Relaxed structures from a DFT study of HCHO adsorbed on Si(100)-(2×1), with one OH and one H on each dimer, and every OH on the same side of the row

They can include metastable forms and reference structures, such as a clean host or a free molecule. Learned potentials proposed many of the starting structures, and made any amorphous part.

A slab (CH26O5Si56), relaxed in r2SCAN+rVV10 with the first 32 atoms held:
88
Lattice="10.8715 0 0 0 10.8715 0 0 0 28" pbc="T T F"
H 0.806 0.806 5.006
H 6.239 0.804 5
H 1.912 1.912 5.006
H 7.35 1.914 5
H 3.524 3.524 5.006
H 8.957 3.522 5
H 4.63 4.63 5.006
H 10.068 4.632 5
H 0.804 6.239 5
H 6.242 6.242 5.006
H 7.348 7.348 5.006
H 1.914 7.35 5
H 3.522 8.957 5
H 8.959 8.959 5.006
H 4.632 10.068 5
H 10.066 10.066 5.006
Si 0 0 5.928
Si 5.436 0 5.928
Si 2.718 2.718 5.928
Si 8.154 2.718 5.928
Si 0 5.436 5.928
Si 5.436 5.436 5.928
Si 2.718 8.154 5.928
Si 8.154 8.154 5.928
Si 4.077 1.359 7.287
Si 9.513 1.359 7.287
Si 1.359 4.077 7.287
Si 6.795 4.077 7.287
Si 4.077 6.795 7.287
Si 9.513 6.795 7.287
Si 1.359 9.513 7.287
Si 6.795 9.513 7.287
Si 8.132 0.025 8.644
Si 5.461 2.705 8.643
Si 10.847 2.74 8.644
Si 8.167 5.41 8.645
Si 2.696 5.46 8.645
Si 0.029 8.137 8.642
Si 5.412 8.175 8.645
Si 2.735 10.842 8.642
Si 1.35 1.347 9.917
Si 4.085 4.088 9.925
Si 6.779 6.783 9.928
Si 9.522 9.521 9.918
Si 6.799 1.37 10.078
Si 9.504 4.073 10.079
Si 1.364 6.801 10.081
Si 4.072 9.507 10.081
Si 2.745 2.685 11.206
Si 8.185 8.123 11.208
Si 10.864 0.006 11.266
Si 5.421 5.443 11.285
Si 5.437 0.003 11.456
Si 8.153 2.72 11.498
Si 0.003 5.432 11.457
Si 2.725 8.147 11.499
Si 1.444 3.98 12.642
Si 6.881 9.425 12.642
Si 4.021 1.424 12.726
Si 9.453 6.85 12.726
Si 1.292 9.584 12.733
Si 9.575 1.296 12.776
Si 6.719 4.147 12.75
Si 4.125 6.722 12.808
Si 2.217 0.513 13.933
Si 0.524 2.248 13.945
Si 5.97 7.687 13.935
Si 10.368 8.651 13.935
Si 8.624 10.331 13.929
Si 4.921 3.221 13.956
Si 3.152 4.885 13.974
Si 7.654 5.945 13.95
H 2.589 0.151 15.337
H 10.725 8.288 15.342
H 5.285 2.831 15.351
O 2.452 5.103 15.45
H 8.026 5.596 15.354
H 2.949 8.19 15.427
O 7.98 10.6 15.449
O 0.124 2.751 15.475
O 5.593 8.261 15.461
H 0.683 3.465 15.811
H 6.2 8.941 15.781
H 8.508 0.247 16.063
H 2.798 5.76 16.098
C 3.238 8.116 16.493
H 3.512 9.06 16.99
O 3.212 7.069 17.093

A slab (CH26O5Si56), relaxed in r2SCAN+rVV10 with the first 32 atoms held:
88
Lattice="10.8715 0 0 0 10.8715 0 0 0 28" pbc="T T F"
H 0.806 0.806 5.006
H 6.239 0.804 5
H 1.912 1.912 5.006
H 7.35 1.914 5
H 3.524 3.524 5.006
H 8.957 3.522 5
H 4.63 4.63 5.006
H 10.068 4.632 5
H 0.804 6.239 5
H 6.242 6.242 5.006
H 7.348 7.348 5.006
H 1.914 7.35 5
H 3.522 8.957 5
H 8.959 8.959 5.006
H 4.632 10.068 5
H 10.066 10.066 5.006
Si 0 0 5.928
Si 5.436 0 5.928
Si 2.718 2.718 5.928
Si 8.154 2.718 5.928
Si 0 5.436 5.928
Si 5.436 5.436 5.928
Si 2.718 8.154 5.928
Si 8.154 8.154 5.928
Si 4.077 1.359 7.287
Si 9.513 1.359 7.287
Si 1.359 4.077 7.287
Si 6.795 4.077 7.287
Si 4.077 6.795 7.287
Si 9.513 6.795 7.287
Si 1.359 9.513 7.287
Si 6.795 9.513 7.287
Si 8.129 0.022 8.644
Si 5.452 2.692 8.644
Si 10.85 2.742 8.643
Si 8.176 5.423 8.644
Si 2.694 5.457 8.645
Si 0.018 8.127 8.641
Si 5.415 8.178 8.645
Si 2.748 10.852 8.642
Si 1.372 1.367 9.915
Si 4.069 4.069 9.925
Si 6.8 6.807 9.93
Si 9.503 9.501 9.918
Si 6.784 1.352 10.08
Si 9.515 4.086 10.075
Si 1.355 6.793 10.08
Si 4.085 9.518 10.084
Si 5.454 5.415 11.223
Si 0.031 10.842 11.2
Si 2.718 2.714 11.267
Si 8.148 8.166 11.275
Si 8.149 2.721 11.452
Si 0 5.435 11.489
Si 2.725 8.149 11.464
Si 5.442 10.865 11.505
Si 9.595 1.271 12.632
Si 6.732 4.137 12.726
Si 4.161 6.711 12.68
Si 9.439 6.862 12.74
Si 1.299 9.572 12.718
Si 4.008 1.422 12.751
Si 1.419 4.009 12.761
Si 6.859 9.446 12.795
Si 2.203 0.498 13.942
Si 0.464 2.177 13.915
Si 4.93 3.229 13.939
Si 3.229 4.954 13.944
Si 10.379 8.655 13.938
Si 8.704 10.4 13.935
Si 7.647 5.927 13.952
Si 5.915 7.615 13.973
H 5.3 2.893 15.349
H 8.018 5.545 15.348
H 10.751 8.309 15.344
H 2.521 0.135 15.355
O 10.684 2.45 15.437
O 8.405 0.104 15.483
O 2.785 5.408 15.483
O 5.41 7.935 15.516
H 8.999 0.826 15.732
H 5.272 8.894 15.681
O 5.333 10.635 15.745
H 3.343 6.087 15.879
H 0.341 2.978 16.042
C 6.12 0.174 16.57
H 6.33 1.25 16.669
H 6.624 10.368 17.277

A slab (CH26O5Si56), relaxed in r2SCAN+rVV10 with the first 32 atoms held:
88
Lattice="10.8715 0 0 0 10.8715 0 0 0 28" pbc="T T F"
H 0.806 0.806 5.006
H 6.239 0.804 5
H 1.912 1.912 5.006
H 7.35 1.914 5
H 3.524 3.524 5.006
H 8.957 3.522 5
H 4.63 4.63 5.006
H 10.068 4.632 5
H 0.804 6.239 5
H 6.242 6.242 5.006
H 7.348 7.348 5.006
H 1.914 7.35 5
H 3.522 8.957 5
H 8.959 8.959 5.006
H 4.632 10.068 5
H 10.066 10.066 5.006
Si 0 0 5.928
Si 5.436 0 5.928
Si 2.718 2.718 5.928
Si 8.154 2.718 5.928
Si 0 5.436 5.928
Si 5.436 5.436 5.928
Si 2.718 8.154 5.928
Si 8.154 8.154 5.928
Si 4.077 1.359 7.287
Si 9.513 1.359 7.287
Si 1.359 4.077 7.287
Si 6.795 4.077 7.287
Si 4.077 6.795 7.287
Si 9.513 6.795 7.287
Si 1.359 9.513 7.287
Si 6.795 9.513 7.287
Si 8.132 0.025 8.643
Si 5.459 2.705 8.645
Si 10.848 2.74 8.644
Si 8.17 5.409 8.643
Si 2.697 5.46 8.646
Si 0.03 8.134 8.642
Si 5.412 8.174 8.643
Si 2.735 10.845 8.643
Si 1.351 1.352 9.921
Si 4.084 4.09 9.93
Si 6.782 6.782 9.923
Si 9.524 9.521 9.916
Si 6.799 1.368 10.077
Si 9.508 4.074 10.079
Si 1.366 6.8 10.083
Si 4.069 9.504 10.079
Si 2.739 2.693 11.218
Si 8.186 8.122 11.203
Si 10.868 0.002 11.264
Si 5.426 5.448 11.283
Si 5.434 0 11.45
Si 8.156 2.719 11.492
Si 0.004 5.432 11.463
Si 2.727 8.144 11.502
Si 6.879 9.423 12.633
Si 4.017 1.417 12.721
Si 1.436 3.985 12.669
Si 6.726 4.146 12.744
Si 9.451 6.852 12.725
Si 1.292 9.581 12.735
Si 9.575 1.293 12.769
Si 4.13 6.722 12.809
Si 2.22 0.505 13.939
Si 4.935 3.205 13.944
Si 7.654 5.944 13.949
Si 5.974 7.688 13.936
Si 10.366 8.652 13.936
Si 8.621 10.33 13.919
Si 0.521 2.233 13.95
Si 3.179 4.872 13.968
H 2.594 0.142 15.341
H 5.294 2.816 15.341
H 10.712 8.291 15.345
H 8.028 5.599 15.354
O 7.969 10.603 15.439
O 0.102 2.717 15.485
O 2.581 5.105 15.496
O 5.658 8.289 15.471
H 6.211 9.05 15.694
H 0.67 3.409 15.845
H 8.48 0.287 16.036
H 3.282 5.306 16.15
O 4.848 5.628 16.905
C 5.133 6.7 17.389
H 4.375 7.476 17.581
H 6.167 6.927 17.697

A slab (CH26O5Si56), relaxed in r2SCAN+rVV10 with the first 32 atoms held:
88
Lattice="10.8715 0 0 0 10.8715 0 0 0 28" pbc="T T F"
H 0.806 0.806 5.006
H 6.239 0.804 5
H 1.912 1.912 5.006
H 7.35 1.914 5
H 3.524 3.524 5.006
H 8.957 3.522 5
H 4.63 4.63 5.006
H 10.068 4.632 5
H 0.804 6.239 5
H 6.242 6.242 5.006
H 7.348 7.348 5.006
H 1.914 7.35 5
H 3.522 8.957 5
H 8.959 8.959 5.006
H 4.632 10.068 5
H 10.066 10.066 5.006
Si 0 0 5.928
Si 5.436 0 5.928
Si 2.718 2.718 5.928
Si 8.154 2.718 5.928
Si 0 5.436 5.928
Si 5.436 5.436 5.928
Si 2.718 8.154 5.928
Si 8.154 8.154 5.928
Si 4.077 1.359 7.287
Si 9.513 1.359 7.287
Si 1.359 4.077 7.287
Si 6.795 4.077 7.287
Si 4.077 6.795 7.287
Si 9.513 6.795 7.287
Si 1.359 9.513 7.287
Si 6.795 9.513 7.287
Si 8.132 0.022 8.642
Si 5.457 2.703 8.645
Si 10.85 2.741 8.641
Si 8.171 5.413 8.644
Si 2.697 5.46 8.645
Si 0.028 8.133 8.644
Si 5.412 8.175 8.643
Si 2.737 10.846 8.645
Si 1.352 1.356 9.92
Si 4.082 4.089 9.931
Si 6.783 6.788 9.924
Si 9.519 9.518 9.917
Si 6.795 1.361 10.074
Si 9.515 4.079 10.075
Si 1.373 6.803 10.084
Si 4.066 9.499 10.081
Si 2.731 2.703 11.228
Si 8.174 8.134 11.217
Si 5.424 5.45 11.276
Si 0.007 10.865 11.252
Si 8.161 2.715 11.47
Si 0.011 5.44 11.465
Si 2.726 8.145 11.512
Si 5.434 10.861 11.455
Si 9.575 1.287 12.734
Si 4.007 1.403 12.716
Si 1.431 3.996 12.698
Si 6.744 4.146 12.717
Si 9.456 6.86 12.72
Si 6.866 9.422 12.672
Si 1.288 9.579 12.745
Si 4.146 6.731 12.812
Si 2.209 0.508 13.942
Si 0.501 2.22 13.938
Si 4.963 3.187 13.909
Si 3.23 4.859 13.948
Si 7.671 5.932 13.934
Si 10.354 8.666 13.935
Si 8.622 10.35 13.919
Si 5.983 7.664 13.971
O 2.646 8.123 15.001
H 5.299 2.841 15.328
H 8.049 5.561 15.333
H 2.577 0.178 15.352
H 10.661 8.309 15.354
O 8.03 10.681 15.449
O 0.022 2.654 15.477
O 5.672 8.145 15.536
O 2.74 5.058 15.553
H 6.22 8.88 15.832
H 0.573 3.327 15.889
H 8.567 0.394 15.992
C 2.607 7.685 16.122
H 3.433 4.853 16.188
H 1.646 7.454 16.618
H 3.533 7.523 16.703

A slab (CH26O5Si56), relaxed in r2SCAN+rVV10 with the first 32 atoms held:
88
Lattice="10.8715 0 0 0 10.8715 0 0 0 28" pbc="T T F"
H 0.806 0.806 5.006
H 6.239 0.804 5
H 1.912 1.912 5.006
H 7.35 1.914 5
H 3.524 3.524 5.006
H 8.957 3.522 5
H 4.63 4.63 5.006
H 10.068 4.632 5
H 0.804 6.239 5
H 6.242 6.242 5.006
H 7.348 7.348 5.006
H 1.914 7.35 5
H 3.522 8.957 5
H 8.959 8.959 5.006
H 4.632 10.068 5
H 10.066 10.066 5.006
Si 0 0 5.928
Si 5.436 0 5.928
Si 2.718 2.718 5.928
Si 8.154 2.718 5.928
Si 0 5.436 5.928
Si 5.436 5.436 5.928
Si 2.718 8.154 5.928
Si 8.154 8.154 5.928
Si 4.077 1.359 7.287
Si 9.513 1.359 7.287
Si 1.359 4.077 7.287
Si 6.795 4.077 7.287
Si 4.077 6.795 7.287
Si 9.513 6.795 7.287
Si 1.359 9.513 7.287
Si 6.795 9.513 7.287
Si 8.134 0.014 8.647
Si 5.455 2.701 8.648
Si 10.849 2.74 8.643
Si 8.175 5.415 8.644
Si 2.714 5.45 8.642
Si 0.004 8.14 8.637
Si 5.411 8.18 8.644
Si 2.742 10.851 8.643
Si 1.361 1.36 9.92
Si 6.793 6.8 9.922
Si 4.099 4.09 9.956
Si 1.357 6.797 10.029
Si 9.494 9.498 9.95
Si 6.79 1.351 10.068
Si 9.511 4.075 10.076
Si 4.079 9.518 10.082
Si 2.732 2.708 11.246
Si 0.007 10.862 11.238
Si 5.471 5.461 11.287
Si 8.135 8.123 11.284
Si 0.033 5.439 11.433
Si 2.683 8.153 11.432
Si 8.143 2.707 11.462
Si 5.452 10.866 11.487
Si 9.577 1.281 12.706
Si 4.019 1.425 12.736
Si 1.419 3.997 12.712
Si 4.078 6.73 12.686
Si 9.499 6.849 12.702
Si 1.299 9.584 12.724
Si 6.75 4.135 12.752
Si 6.865 9.432 12.769
Si 2.212 0.51 13.933
Si 0.49 2.201 13.929
Si 4.928 3.231 13.947
Si 3.195 4.929 13.937
Si 10.387 8.656 13.936
Si 8.669 10.372 13.96
Si 8.18 5.473 14.062
Si 5.426 8.055 14.059
H 9.122 4.561 14.781
O 4.353 9.024 14.858
O 6.084 7.079 15.204
H 10.755 8.283 15.337
H 2.525 0.195 15.358
H 5.274 2.871 15.357
H 4.718 9.704 15.433
O 10.856 2.546 15.481
O 2.671 5.308 15.473
C 7.343 6.479 15.465
O 8.192 10.803 15.495
H 8.055 7.244 15.805
H 8.756 0.577 15.934
H 0.521 3.183 15.964
H 3.232 5.914 15.967
H 7.192 5.796 16.306
